Relaxed surfaces of Na2Pd5P3 (C2/c)

Miller indices refer to the conventional cell with roughly a = 10.3 Å, b = 10.4 Å, c = 6.5 Å, beta = 96.6°. A slab's termination, or an adsorbate's site, needn't be the most stable one. Unless it was free, the lattice is the bulk crystal's, which may come from another functional.

A (111) slab (12 Na, 18 P and 30 Pd atoms), relaxed in r2SCAN with the first 20 atoms held:
60
Lattice="7.301 0 0 -0.4749 10.1051 0 0 0 27.7319" pbc="T T F"
Pd 5.523 8.301 12.019
Na 4.766 5.269 12.505
Na 1.186 0.088 12.609
Pd 4.044 1.899 12.568
Pd 6.934 3.337 12.616
P 0.139 6.939 12.579
P 3.741 9.563 12.926
Pd 2.263 7.787 13.106
P 1.927 2.843 13.429
Pd 1.534 5.174 13.466
Pd 5.824 0.488 14.266
P 5.431 2.819 14.303
Pd 4.62 7.98 14.626
P 3.142 6.204 14.806
Pd 0.424 2.325 15.116
Na 6.172 5.574 15.123
Na 2.592 0.393 15.227
Pd 3.314 3.763 15.164
P 6.744 8.828 15.153
Pd 1.36 7.466 15.713
Na 1.333 5.547 7.464
Na 4.724 0.354 7.596
P 1.065 2.276 7.625
Pd 6.581 3.533 8.143
P 4.501 4.873 8.241
Pd -0.265 8.862 8.202
Pd 3.012 3.115 8.534
Pd 3.884 7.118 8.546
P 1.949 8.339 8.68
Pd 2.043 0.62 8.928
Pd 6.138 6.016 9.631
P 5.486 8.298 9.696
Na 6.664 1.071 10.192
P 3.719 1.563 10.238
P -0.032 4.065 10.343
Pd 4.989 3.512 10.354
Pd 3.372 9.217 10.511
Na 2.396 5.757 10.551
Pd 0.583 8 10.598
Pd 1.887 2.867 11.058
Pd 5.471 2.795 16.674
Pd 6.3 7.768 17.134
Pd 3.511 6.55 17.221
Na 4.487 10.01 17.181
P 0.089 1.597 17.389
Pd 2.369 2.15 17.378
P 3.639 4.099 17.494
Na 0.694 4.591 17.54
P 1.397 7.469 18.036
Pd 0.745 9.751 18.101
Pd 5.315 5.042 18.804
P 4.934 7.428 19.052
Pd 4.346 2.547 19.198
Pd 2.999 8.649 19.186
P 2.857 0.789 19.491
Pd -0.153 6.905 19.53
Pd 0.776 2.129 19.589
P 6.293 3.386 20.107
Na 2.634 5.308 20.135
Na 6.025 0.115 20.268

A (021) slab (12 Na, 18 P and 30 Pd atoms), relaxed in r2SCAN with the first 22 atoms held:
60
Lattice="9.317 0 0 4.4739 9.0732 0 0 0 26.4607" pbc="T T F"
Na 11.382 5.587 11.006
Na 4.162 3.566 11.433
Pd 9.627 3.115 11.906
Pd 2.062 0.886 11.971
Pd 10.674 8.202 12.057
P 5.673 7.658 12.238
Pd 7.996 7.575 12.443
P 8.606 5.236 12.46
P 4.366 0.703 12.63
Na 6.624 2.619 12.834
Pd 6.398 5.491 13.212
Pd 3.842 6.66 13.248
Na 8.459 0.459 13.626
P 1.4 2.375 13.831
Pd 11.561 4.576 14.018
P 10.95 6.915 14
P 4.566 4.493 14.223
Pd 8.883 3.949 14.404
Pd 3.704 2.191 14.49
Pd 9.93 9.036 14.555
Na 6.078 8.584 15.028
Na 8.175 6.564 15.455
Na 7.737 3.105 7.124
P 10.845 5.14 7.696
Na 5.278 8.868 7.795
Pd 6.216 0.442 7.924
Pd 3.633 4.375 8.119
P 4.799 2.206 8.195
Pd 12.134 6.938 8.529
P 5.051 6.093 8.565
Pd 2.634 1.965 8.938
Na 8.854 7.15 9.101
Pd 9.772 3.802 9.2
Pd 6.04 3.875 9.238
P 11.383 8.666 9.885
Pd 7.816 1.859 10.016
P 0.803 1.573 10.131
Pd 5.041 1.026 10.391
P 7.951 4.438 10.418
Pd 6.231 6.254 10.504
Pd 4.274 8.511 10.594
Pd 5.965 3.64 15.866
Pd 4.009 5.896 15.957
P 11.606 7.713 16.043
Pd 10.042 2.051 16.07
P 4.963 1.505 16.329
Pd 7.267 1.218 16.444
P 8.174 3.485 16.576
Pd 4.2 8.276 17.223
Pd 9.784 8.349 17.261
Na 10.703 5 17.359
Pd 3.132 1.112 17.523
Pd 7.423 5.213 17.931
P 5.189 6.058 17.896
P 0.966 0.871 18.266
Pd 6.607 7.776 18.341
Pd 8.867 2.635 18.537
Na 4.962 3.283 18.666
P 8.712 7.011 18.765
Na 11.819 9.046 19.336

A (11-1) slab (12 Na, 18 P and 30 Pd atoms), relaxed in r2SCAN with the first 26 atoms held:
60
Lattice="7.301 0 0 -0.5888 9.2984 0 0 0 29.3787" pbc="T T F"
Na 0.332 7.75 11.805
Na 4.444 2.98 11.919
Pd 1.211 3.946 11.951
Pd 5.558 0.041 12.419
Na 2.326 1.007 12.451
Na 5.849 5.535 12.565
P 2.819 5.139 13.147
P 7.118 2.835 13.584
Pd 3.189 7.472 13.595
Pd 0.158 0.643 14.352
Pd 1.941 3.246 14.494
Pd 1.037 5.873 14.518
P 1.072 8.202 14.644
P 4.576 9.07 14.735
Pd 5.2 2.101 14.861
Pd 4.297 4.727 14.885
Pd 6.079 7.331 15.027
Pd 3.048 0.502 15.784
P 6.421 5.139 15.795
P 3.418 2.835 16.231
Na 0.389 2.438 16.814
Na 3.912 6.967 16.928
Pd 0.679 7.932 16.96
Pd 5.026 4.028 17.428
Na 1.794 4.994 17.46
Na 5.906 0.224 17.574
Pd 5.725 6.286 7.462
Na 6.316 1.161 7.614
Na 2.695 6.267 7.674
P 3.244 1.097 8.164
P -0.32 8.002 8.473
Pd 3.662 3.317 9.026
P 5.14 5.128 9.335
Pd 1.786 8.495 9.367
Pd 0.225 5.93 9.501
Pd 1.47 1.76 9.591
P 1.571 4.105 9.651
Pd 4.641 0.672 9.947
Pd 6.56 3.351 9.942
Pd 5.186 7.413 9.998
P 6.766 1.147 10.697
Pd 3.095 5.672 10.682
P 3.268 8.034 11.18
P 2.38 9.238 18.199
Pd 3.142 2.302 18.696
P 6.772 6.827 18.681
Pd 1.051 0.561 19.38
Pd 6.979 4.623 19.437
Pd 1.596 7.302 19.432
P 4.666 3.869 19.727
Pd 4.767 6.214 19.787
Pd 6.012 2.044 19.878
P 1.097 2.846 20.044
Pd 3.863 8.778 20.011
Pd 2.575 4.657 20.352
P 5.968 9.27 20.905
P 2.993 6.877 21.215
Na 3.542 1.707 21.705
Na -0.078 6.813 21.764
Pd 0.512 1.688 21.917

A (201) slab (12 Na, 18 P and 30 Pd atoms), relaxed in r2SCAN with the first 20 atoms held:
60
Lattice="10.1163 0 0 4.806 8.9018 0 0 0 25.1613" pbc="T T F"
Na 8.959 2.464 11.236
Pd 9.483 5.582 11.186
P 11.831 5.843 11.301
Pd 6.908 6.496 11.319
P 5.735 3.067 11.637
Pd 12.873 8.06 11.637
Pd 2.16 3.664 11.954
P 5.202 7.924 11.972
Na 9.54 8.845 12.038
Pd 1.741 0.963 12.087
Pd 7.185 4.362 13.074
Na 4.192 5.381 13.124
Pd 6.766 1.661 13.207
P 8.53 6.303 13.189
P 3.192 2.258 13.525
Pd 10.976 6.167 13.525
Pd 6.825 7.731 13.842
Na 10.084 2.861 13.926
P 12.018 8.384 13.86
Pd 14.365 8.645 13.975
Na 4.549 4.788 6.79
Na 8.912 7.927 7.345
P 5.922 8.626 7.296
Pd 13.905 7.94 7.596
Pd 6.614 0.537 7.733
Na 9.352 2.336 7.721
P 4.884 2.014 8.028
Pd 2.587 1.319 8.167
P 9.765 5.45 8.278
Pd 6.287 6.638 8.425
Pd 6.309 3.731 8.914
Pd 11.424 7.012 9.321
P 7.867 5.336 9.41
P 12.931 8.876 9.38
Pd 11.203 4.248 9.556
Pd 0.485 0.132 9.781
Na 4.164 5.636 9.934
P 1.676 2.118 10.102
Pd 3.989 2.55 10.155
Pd 6.508 1.36 10.303
Pd 2.418 3.965 14.858
Pd 4.937 2.775 15.006
P 7.251 3.207 15.059
Na 9.569 8.591 15.227
Pd 8.442 5.193 15.38
Pd 7.84 1.077 15.605
P 10.918 5.35 15.782
Pd 12.424 7.215 15.84
P 5.865 8.891 15.751
Pd 2.618 1.594 16.247
Pd 7.446 7.589 16.736
P 14.084 8.777 16.883
Pd 6.339 4.006 16.994
P 4.042 3.311 17.134
Na 9.69 2.989 17.44
Pd 12.429 4.788 17.429
Pd 9.943 6.286 17.565
Na 4.82 6.3 17.816
P 7.811 5.601 17.866
Na 4.377 0.537 18.371
